Relaxed crystal structures

LiHf7N8 (Fm-3m), relaxed in r2SCAN:
{"group": "Fm-3m", "cell": {"a": 9.003}, "sites": [["Li", "4a", 0, 0, 0], ["Hf", "4b", 0.5, 0.5, 0.5], ["Hf", "24d", 0, 0.25, 0.25], ["N", "24e", 0.2532, 0, 0], ["N", "8c", 0.25, 0.25, 0.25]]}

Hf4NiN2 (Cmcm), relaxed in r2SCAN:
{"group": "Cmcm", "cell": {"a": 3.252, "b": 10.84, "c": 11.457}, "sites": [["Hf", "4a", 0, 0, 0], ["Hf", "4c", 0, 0.4322, 0.25], ["Hf", "8f", 0, 0.2672, 0.6119], ["Ni", "4c", 0, 0.1134, 0.25], ["N", "8f", 0, 0.3657, 0.0596]]}
